Relaxed surfaces of CdSe (F-43m)

Miller indices refer to the conventional cell with roughly a = 6.1 Å. A slab's termination, or an adsorbate's site, needn't be the most stable one. Unless it was free, the lattice is the bulk crystal's, which may come from another functional.

A (211) slab (24 Cd and 24 Se atoms), relaxed in r2SCAN with the first 20 atoms held:
48
Lattice="8.6732 0 0 0 10.6224 0 0 0 29.4023" pbc="T T F"
Cd 2.168 0 12.197
Cd 6.505 0 12.197
Se 2.168 7.967 12.197
Se 6.505 7.967 12.197
Se 0 4.426 13.449
Se 4.337 4.426 13.449
Cd 0 7.082 13.449
Cd 4.337 7.082 13.449
Se 2.168 0.885 14.701
Se 6.505 0.885 14.701
Cd 2.168 3.541 14.701
Cd 6.505 3.541 14.701
Cd 0 0 15.953
Cd 4.337 0 15.953
Se 0 7.967 15.953
Se 4.337 7.967 15.953
Se 2.168 4.426 17.205
Se 6.505 4.426 17.205
Cd 2.168 7.082 17.205
Cd 6.505 7.082 17.205
Se 6.505 0.656 7.064
Se 0.048 7.756 8.253
Se 4.289 7.756 8.253
Cd 6.505 2.741 8.355
Cd 4.73 10.186 8.736
Cd 8.279 10.186 8.736
Se 2.168 4.345 9.393
Cd 6.505 7.213 9.557
Cd 2.168 7.002 9.678
Se 6.505 4.537 10.025
Se 0.002 0.939 10.92
Se 4.335 0.939 10.92
Cd 0.236 3.662 10.947
Cd 4.1 3.662 10.947
Se 0.102 0.893 18.452
Se 4.234 0.893 18.452
Cd 4.352 3.577 18.551
Cd 8.658 3.577 18.551
Cd 6.505 10.532 19.142
Se 2.168 8.065 19.685
Se 6.505 7.979 19.76
Cd 2.168 0.14 20.11
Cd 0.087 6.697 20.393
Cd 4.249 6.697 20.393
Se 4.506 4.292 21.077
Se 8.504 4.292 21.077
Cd 2.168 3.228 21.641
Se 2.168 0.856 22.495
